Rb2Na2TiSe4 (C222)

Rb2Na2TiSe4 was built from Rb2Ag2TiSe4 (C222; itself a constructed crystal) by replacing Ag by Na.

How was it computed?
Our DFT code relaxed the cell in r2SCAN, with our DFT code's soft PAW datasets, plane waves to 500 eV, Gaussian smearing of 0.02 eV. That geometry also served for the hybrid HSE06 (our DFT code). A copy was also relaxed with PBEsol (our DFT code).

Computing times, on virtual CPUs of a shared AMD EPYC server
Method | k-points | One run
r2SCAN (our DFT code) | 4×4×4 | 70 s on 1 CPU
PBEsol (our DFT code) | 4×4×4 | 43 s on 1 CPU
r2SCAN+D3(BJ)-ATM (our DFT code) | 4×4×4 | 61 s on 1 CPU
HSE06 (our DFT code) | 3×3×2 | 90 s on 1 CPU
HISS (our DFT code) | 3×3×2 | 91 s on 1 CPU
One run is the wall time to compute the 9-atom cell from scratch, at fixed geometry with those k-points, plus any analysis of its bands, orbitals and charges, which differs between methods.

A machine-learned potential finds that this structure, once disturbed, distorts and gains at least 14 meV per atom.

Where are the atoms?
The crystal is orthorhombic (C222). Its primitive cell in fractional coordinates:
a, b, c = 7.696, 7.696, 6.695 Å; α, β, γ = 90°, 90°, 128.33°
Ti 0.5 0.5 0
Se 0.8069 0.5969 0.7974
Se 0.1931 0.4031 0.7974
Se 0.5969 0.8069 0.2026
Se 0.4031 0.1931 0.2026
Rb 0 0.5 0.2419
Rb 0.5 0 0.7581
Na 0 0 0
Na 0.5 0.5 0.5

Rb has 4 Se at 3.60 to 3.65 Å.

What does the calculation predict?
Property | r2SCAN | HSE06 | PBEsol
Band gap (eV) | 2.25 | 2.93 | 1.88
Formation energy (eV/atom) | −1.391 | n/a | −1.146
Volume per atom (Å³) | 34.56 | n/a | 33.65
Harmonic-mean hole mass (m_e) | 1.33 | n/a | 1.21
Long-wavelength refractive index | 1.86 | n/a | 1.95

In r2SCAN the gap is direct; the valence edge is mainly Se p; the conduction edge is mainly Ti d. Local-orbital optB88-vdW in the program CP2K has no result, as it failed a test of convergence.

What is known of its stability?
At 0 K, r2SCAN finds a vibration that is very soft or unstable.